Relaxed structures from a DFT study of an O vacancy near the interface of SiO2 on the polar faces of 4H-SiC

They can include metastable forms and reference structures, such as a clean host or a free molecule. Learned potentials proposed many of the starting structures, and made any amorphous part.

A periodic cell (C182H16O125Si240, charge -2), relaxed in HSE06:
563
Lattice="10.6704 11.089 0 -11.524 11.089 0 -0.8096 0.6209 25.9901" pbc="T T T"
C 3.631 15.712 0.513
C -6.605 12.768 0.634
C 2.74 18.71 0.64
C 4.041 4.627 0.666
C 0.957 5.285 0.747
C 6.18 6.834 0.706
C -4.949 6.857 0.702
C 3.18 7.559 0.682
C -2.84 9.042 0.696
C 8.282 9.025 0.72
C -3.563 12.139 0.745
C 4.503 12.7 0.651
C 0.553 16.378 0.733
C 1.893 2.382 0.799
C -1.086 3.036 0.818
C -1.922 6.061 0.801
C 0.183 8.275 0.811
C -5.797 9.824 0.796
C 5.307 9.791 0.79
C 2.324 10.511 0.761
C -8.772 10.567 0.769
C -0.673 11.196 0.771
C 10.433 11.196 0.791
C 7.538 12.115 0.755
C 1.467 13.448 0.761
C -1.505 14.138 0.804
C -4.494 14.987 0.778
C 6.602 14.964 0.789
C -2.325 17.149 0.828
C -0.237 19.374 0.823
Si 2.765 5.819 1.232
Si 3.204 13.966 1.233
Si 2.329 16.934 1.18
Si -3.246 7.323 1.337
Si 4.874 8.043 1.316
Si -6.223 8.09 1.335
Si 1.923 8.765 1.336
Si -4.069 10.335 1.285
Si 7.028 10.304 1.277
Si -7.059 11.079 1.345
Si -4.942 13.282 1.335
Si -7.891 14.029 1.279
Si -5.824 16.204 1.295
Si 5.308 16.209 1.294
Si 0.607 3.573 1.406
Si -2.36 4.311 1.395
Si -0.227 6.573 1.435
Si -1.113 9.49 1.366
Si 4.03 11.005 1.355
Si 1.049 11.715 1.364
Si -10.056 11.757 1.397
Si 6.165 13.244 1.354
Si 0.188 14.653 1.388
Si -2.796 15.406 1.394
Si -0.645 17.666 1.448
Si -3.675 18.395 1.352
Si 1.472 19.915 1.351
Si -1.542 20.583 1.391
Si -1.889 12.448 1.504
Si 9.206 12.441 1.518
C 2.327 16.925 3.132
C 2.728 5.831 3.192
C -3.226 7.316 3.228
C -6.22 8.068 3.22
C 4.883 8.054 3.226
C 1.901 8.787 3.244
C -4.065 10.311 3.202
C 7.032 10.299 3.202
C -7.061 11.041 3.24
C 4.034 11.02 3.244
C -4.932 13.24 3.236
C 6.164 13.229 3.244
C -7.912 13.968 3.217
C 3.195 13.976 3.165
C -5.786 16.197 3.225
C 5.3 16.194 3.198
C -3.642 18.4 3.244
C 1.481 19.892 3.241
C 0.616 3.598 3.289
C -2.365 4.35 3.271
C -0.229 6.563 3.297
C -1.101 9.514 3.257
C -10.054 11.749 3.28
C 1.045 11.743 3.255
C -1.92 12.471 3.34
C 0.198 14.688 3.268
C -2.788 15.44 3.271
C -0.641 17.653 3.302
C -1.522 20.603 3.274
C 9.174 12.465 3.353
Si -3.66 5.591 3.848
Si 4.444 6.327 3.832
Si -4.506 8.57 3.831
Si 6.587 8.555 3.835
Si 2.759 12.251 3.849
Si -6.219 14.477 3.85
Si 4.882 14.466 3.84
Si 1.917 15.205 3.819
Si 4.023 17.426 3.821
Si 0.211 1.887 3.932
Si 2.34 4.115 3.85
Si -0.653 4.837 3.896
Si 1.492 7.061 3.869
Si -1.517 7.797 3.881
Si -7.488 9.312 3.859
Si 3.607 9.285 3.858
Si 0.623 10.011 3.871
Si -2.37 10.744 3.896
Si 8.721 10.739 3.904
Si -5.356 11.523 3.858
Si 5.74 11.502 3.859
Si -8.339 12.264 3.874
Si -0.211 12.971 3.914
Si -3.23 13.718 3.886
Si 7.869 13.713 3.891
Si -1.079 15.924 3.89
Si -4.092 16.678 3.861
Si 1.074 18.157 3.853
Si -1.944 18.885 3.891
Si 0.191 21.111 3.886
C -3.657 5.592 5.744
C 4.452 6.337 5.744
C -4.508 8.562 5.734
C 6.59 8.558 5.742
C 4.885 14.464 5.744
C 1.919 15.209 5.734
C 4.027 17.428 5.728
C 0.199 1.889 5.808
C 2.339 4.115 5.761
C -0.657 4.844 5.779
C 1.485 7.07 5.766
C -1.516 7.803 5.77
C -7.488 9.301 5.759
C 3.606 9.296 5.762
C 0.619 10.024 5.774
C -2.374 10.75 5.78
C 8.722 10.746 5.787
C -5.355 11.503 5.756
C 5.741 11.498 5.756
C -8.342 12.249 5.779
C 2.757 12.255 5.758
C -0.224 12.98 5.793
C -3.228 13.716 5.772
C 7.867 13.715 5.775
C -6.21 14.464 5.758
C -1.079 15.932 5.772
C -4.077 16.68 5.758
C 1.07 18.158 5.751
C -1.938 18.89 5.777
C 0.194 21.112 5.783
Si 0.638 3.622 6.386
Si -2.371 4.356 6.369
Si 2.76 5.839 6.386
Si -0.22 6.574 6.372
Si -3.234 7.324 6.356
Si -6.213 8.064 6.364
Si 4.884 8.059 6.369
Si 1.906 8.793 6.387
Si -1.087 9.526 6.392
Si -4.083 10.275 6.389
Si 7.013 10.268 6.394
Si -7.06 11.021 6.392
Si 4.035 11.016 6.384
Si -10.042 11.75 6.409
Si 1.055 11.75 6.396
Si -1.945 12.48 6.378
Si 9.15 12.477 6.385
Si -4.939 13.224 6.376
Si 6.157 13.218 6.373
Si -7.911 13.974 6.392
Si 3.186 13.973 6.38
Si 0.215 14.711 6.375
Si -2.796 15.445 6.37
Si -5.794 16.196 6.361
Si 5.302 16.195 6.354
Si 2.337 16.927 6.378
Si -0.641 17.662 6.367
Si -3.659 18.411 6.362
Si 1.483 19.883 6.386
Si -1.514 20.613 6.399
C -0.215 6.579 8.25
C -3.237 7.33 8.235
C -5.797 16.198 8.248
C 5.299 16.198 8.24
C -0.637 17.668 8.246
C -3.662 18.42 8.241
C 0.642 3.624 8.265
C -2.369 4.354 8.25
C 2.758 5.84 8.287
C -6.211 8.062 8.263
C 4.886 8.063 8.269
C -9.188 8.795 8.28
C 1.907 8.796 8.281
C -1.086 9.532 8.281
C -4.083 10.277 8.285
C 7.013 10.277 8.289
C -7.06 11.017 8.291
C 4.034 11.018 8.286
C -10.045 11.755 8.3
C 1.053 11.756 8.291
C -1.946 12.477 8.255
C 9.148 12.476 8.259
C -4.941 13.212 8.262
C 6.152 13.212 8.259
C -7.909 13.97 8.293
C 3.187 13.971 8.283
C 0.22 14.713 8.256
C -2.791 15.442 8.252
C 2.333 16.927 8.279
C -1.513 20.621 8.286
Si -1.059 3.102 8.847
Si -1.936 6.112 8.821
Si -1.482 14.191 8.845
Si -4.532 14.944 8.833
Si 6.563 14.943 8.831
Si -2.361 17.202 8.821
Si 1.052 5.344 8.909
Si -4.934 6.829 8.882
Si -7.908 7.563 8.912
Si 3.189 7.565 8.914
Si 0.198 8.298 8.898
Si -2.8 9.043 8.897
Si -5.787 9.781 8.918
Si 5.307 9.781 8.919
Si -8.763 10.52 8.915
Si 2.332 10.52 8.913
Si -11.762 11.263 8.907
Si -0.663 11.263 8.902
Si -3.648 12.005 8.911
Si 7.446 12.004 8.913
Si -6.64 12.738 8.94
Si 4.455 12.737 8.936
Si -9.614 13.488 8.925
Si 1.484 13.486 8.919
Si -7.49 15.695 8.916
Si 3.607 15.693 8.912
Si 0.627 16.432 8.906
Si -5.36 17.919 8.886
Si -0.227 19.387 8.899
Si -3.228 20.132 8.902
C -1.046 3.091 10.707
C -1.936 6.119 10.669
C -1.47 14.18 10.706
C -4.54 14.935 10.685
C 6.555 14.935 10.682
C -2.361 17.209 10.67
C 1.051 5.341 10.818
C -4.933 6.829 10.78
C -7.904 7.566 10.819
C 3.193 7.569 10.819
C 0.194 8.294 10.789
C -2.802 9.043 10.792
C -5.787 9.782 10.824
C 5.308 9.785 10.825
C -8.768 10.522 10.805
C 2.328 10.524 10.803
C -11.766 11.273 10.799
C -0.668 11.272 10.795
C -3.645 12.01 10.823
C 7.45 12.011 10.824
C -9.616 13.497 10.83
C 1.482 13.497 10.827
C -7.485 15.697 10.823
C 3.611 15.696 10.82
C 0.625 16.429 10.817
C -5.359 17.919 10.784
C -0.231 19.383 10.79
C -3.229 20.134 10.797
C -6.643 12.737 10.87
C 4.452 12.738 10.867
Si -2.366 4.352 11.086
Si -2.791 15.441 11.086
Si -1.512 1.424 11.45
Si -5.327 5.092 11.382
Si 2.764 5.844 11.445
Si -0.259 6.56 11.391
Si -3.216 7.298 11.381
Si -9.199 8.798 11.418
Si 1.897 8.799 11.415
Si -1.084 9.541 11.389
Si -4.077 10.279 11.434
Si 7.019 10.28 11.437
Si -10.052 11.763 11.404
Si 1.045 11.763 11.404
Si -1.936 12.513 11.449
Si -4.918 13.252 11.449
Si 6.177 13.253 11.447
Si -5.753 16.181 11.383
Si 2.338 16.931 11.448
Si -0.684 17.649 11.393
Si -3.642 18.387 11.383
Si -1.511 20.63 11.392
Si 0.602 3.62 11.45
Si -6.197 8.059 11.459
Si 4.9 8.062 11.46
Si -7.073 10.997 11.48
Si 4.021 10.998 11.48
Si -7.922 13.989 11.497
Si 3.173 13.989 11.497
Si 0.177 14.708 11.453
C -2.36 4.337 12.809
C -2.784 15.426 12.81
C -5.281 5.082 13.261
C 2.785 5.861 13.345
C -0.288 6.531 13.292
C -3.198 7.268 13.275
C -9.218 8.796 13.294
C 1.877 8.797 13.29
C -1.082 9.557 13.259
C -4.078 10.279 13.32
C 7.018 10.281 13.325
C -10.048 11.766 13.26
C 1.048 11.766 13.261
C -5.706 16.172 13.261
C -0.712 17.62 13.294
C -3.624 18.357 13.278
C -1.508 20.646 13.26
C -1.516 1.452 13.425
C 0.562 3.626 13.399
C -6.181 8.056 13.4
C 4.917 8.059 13.402
C -7.076 10.98 13.406
C 4.019 10.982 13.406
C -1.942 12.54 13.426
C -4.903 13.268 13.382
C 6.193 13.268 13.378
C 0.136 14.714 13.407
C 2.357 16.948 13.352
C -7.941 14.011 13.458
C 3.154 14.011 13.462
Si -0.905 4.792 13.836
Si -3.46 5.436 13.784
Si -1.504 7.813 13.84
Si -1.331 15.881 13.839
Si -3.887 16.524 13.785
Si -1.93 18.903 13.841
Si -2.742 2.881 13.868
Si -6.542 6.299 13.915
Si 4.554 6.301 13.911
Si 1.42 7.071 13.886
Si -4.436 8.526 13.95
Si -10.481 10.047 13.88
Si 0.615 10.046 13.88
Si -2.37 10.773 13.922
Si 8.728 10.774 13.924
Si -3.169 13.97 13.868
Si 0.994 18.16 13.89
Si 0.224 1.875 13.984
Si 2.246 4.2 14.026
Si 6.662 8.527 13.954
Si -7.541 9.216 14.037
Si 3.552 9.217 14.037
Si -5.351 11.519 13.966
Si 5.743 11.521 13.967
Si -8.364 12.237 13.958
Si 2.73 12.236 13.963
Si -0.204 12.961 13.99
Si -6.176 14.508 13.958
Si 4.921 14.506 13.957
Si 1.817 15.288 14.038
C -2.378 4.407 15.125
C -2.805 15.495 15.126
H 1.26 7.141 15.333
H 0.836 18.23 15.337
O -6.301 6.17 15.543
O 4.793 6.176 15.537
O -1.567 7.942 15.469
O -10.432 10.219 15.523
O 0.662 10.214 15.524
O -1.988 19.031 15.47
O 0.426 1.664 15.642
O 1.989 4.502 15.63
O -4.115 8.561 15.579
O 6.99 8.562 15.584
O -2.367 10.508 15.551
O 8.734 10.51 15.553
O -5.434 11.526 15.584
O 5.647 11.546 15.583
O -8.577 12.115 15.586
O 2.515 12.115 15.591
O -0.005 12.745 15.65
O -6.012 14.735 15.585
O 5.086 14.728 15.585
O -7.764 8.945 15.658
O 3.316 8.951 15.655
O 1.559 15.588 15.652
Si -2.621 9 16.118
Si -3.04 20.091 16.12
H -2.394 4.448 16.21
Si -10.003 11.638 16.215
Si 1.092 11.63 16.223
H -2.823 15.534 16.212
Si -6.348 16.021 16.512
Si 4.758 16.012 16.513
H -0.704 1.804 17.077
Si 2.379 5.149 17.073
O 2.433 6.766 17.074
Si -8.035 8.27 17.126
Si 3.056 8.263 17.121
Si -5.315 11.855 17.148
Si 5.786 11.859 17.15
H -1.141 12.869 17.093
Si 1.971 16.242 17.086
O 2.019 17.856 17.083
O -4.075 12.865 17.344
O 7.013 12.885 17.341
O -7.661 15.682 17.382
O 3.447 15.672 17.39
O -4.83 5.292 17.645
O -5.268 16.397 17.643
O -2.377 8.948 17.683
O -6.653 12.596 17.687
O 4.445 12.578 17.723
O -2.78 20.036 17.685
O 4.51 8.218 17.81
O -9.887 11.502 17.813
O 1.206 11.492 17.822
O -1.093 1.559 17.924
O -6.603 8.234 17.856
O -5.076 10.434 17.898
O 6.046 10.428 17.871
O -1.511 12.653 17.957
O -9.052 9.112 18.059
O 2.051 9.106 18.071
O 1.459 4.58 18.259
O 1.076 15.704 18.318
Si -2.922 13.254 18.407
Si 8.183 13.272 18.391
O -2.381 3.805 18.5
O -2.821 14.878 18.519
O -2.17 6.501 18.721
Si -5.549 9.107 18.7
Si 5.557 9.095 18.658
O -2.595 17.583 18.721
Si -2.736 8.004 18.942
Si -9.628 10.343 18.944
Si -3.15 19.093 18.94
Si 1.457 10.328 18.96
O -4.759 19.184 19.042
O -4.348 8.091 19.055
Si -7.009 13.344 19.087
Si 4.114 13.325 19.127
Si -5.213 5.05 19.244
O -8.571 13.701 19.196
Si -5.673 16.157 19.24
O 2.555 13.722 19.263
O -6.077 14.607 19.374
O 5.045 14.591 19.397
Si -2.389 5.086 19.5
Si -2.85 16.173 19.494
Si 1.861 3.735 19.61
Si 1.455 14.83 19.645
H -6.261 5.95 19.713
O 0.053 10.049 19.693
H -6.712 17.067 19.707
O -0.359 21.127 19.668
O -3.341 12.559 19.804
O 7.766 12.578 19.788
O 4.858 9.58 20.013
O 0.513 3.016 20.144
O -3.876 5.23 20.132
O -6.219 9.601 20.076
O -4.328 16.328 20.128
O -8.581 10.685 20.151
O 2.51 10.68 20.16
O -6.565 12.29 20.215
O 0.1 14.132 20.18
O -2.092 8.641 20.253
O 4.526 12.271 20.261
O -2.486 19.712 20.257
O -1.297 4.866 20.648
Si -7.044 10.839 20.695
Si 4.054 10.795 20.689
O -1.756 15.956 20.653
O 2.445 4.689 20.768
Si -1.441 20.801 20.825
Si -1.023 9.686 20.855
O 2.011 15.781 20.862
Si -0.456 3.632 21.306
O 9.255 11.003 21.315
Si -2.854 12.275 21.316
Si 8.273 12.298 21.293
Si -0.938 14.711 21.295
O -1.873 10.981 21.355
O -1.523 2.493 21.738
O -1.961 13.564 21.741
O 1.1 6.662 21.784
O 0.625 17.814 21.756
O -0.282 8.94 22.067
O -0.684 20.109 22.075
Si 1.851 5.233 22.248
O 4.526 10.752 22.232
O -4.193 12.132 22.239
O 6.945 12.061 22.206
Si 1.237 16.368 22.169
O -6.63 10.875 22.259
O 0.499 4.203 22.473
O 0.001 15.333 22.479
Si 0.174 7.545 22.767
Si -0.242 18.734 22.77
Si 5.658 11.56 23.084
Si -5.525 11.733 23.117
O -1.182 6.697 23.165
O -1.545 17.868 23.223
O 2.12 16.636 23.494
O -6.319 12.959 23.811
O 4.877 12.729 23.855
O -2.301 4.433 24.145
O 0.972 7.816 24.121
O -2.672 15.543 24.124
O 0.699 19.023 24.057
O 3.521 14.732 24.232
O -6.516 17.144 24.216
O -1.326 2.022 24.347
O -6.024 5.962 24.332
O -7.195 8.141 24.272
O -4.495 8.33 24.281
O -2.449 10.438 24.336
O 6.212 10.661 24.288
O -5.004 10.782 24.317
O 2.302 12.429 24.343
O -1.735 13.134 24.34
O -7.857 15.036 24.282
O -4.746 19.316 24.313
Si 3.34 5.609 24.426
O 4.141 8.474 24.352
O 2.245 9.806 24.375
O -8.703 10.115 24.36
O -11.076 11.246 24.36
O 0 11.224 24.355
O -8.883 12.674 24.353
O -2.777 21.456 24.373
Si -1.521 5.849 24.481
Si -1.915 16.955 24.498
Si 3.233 16.243 24.614
Si 2.511 8.137 24.738
Si -7.551 13.544 24.719
Si -5.799 7.505 24.826
Si 5.359 7.524 24.798
Si -8.67 8.562 24.782
Si 7.342 9.666 24.85
Si -3.855 9.76 24.83
Si 3.643 13.228 24.752
Si 1.528 11.102 24.887
Si -9.571 11.342 24.915
Si -1.452 11.629 24.896
Si 9.655 11.624 24.918
Si -2.292 3.102 25.084
Si -2.71 14.207 25.072
O -0.137 5.611 25.332
O -0.5 16.743 25.309
O -2.568 6.751 25.356
O -4.05 13.217 25.359
O 7.04 13.204 25.376
O -2.932 17.838 25.39
H 1.021 3.027 25.694
H -0.619 8.834 25.706
H 4.447 10.378 25.686
H -6.634 10.46 25.694
H 0.58 14.071 25.656
H -5.314 15.632 25.671
H 5.83 15.573 25.685
H -1.072 19.953 25.72
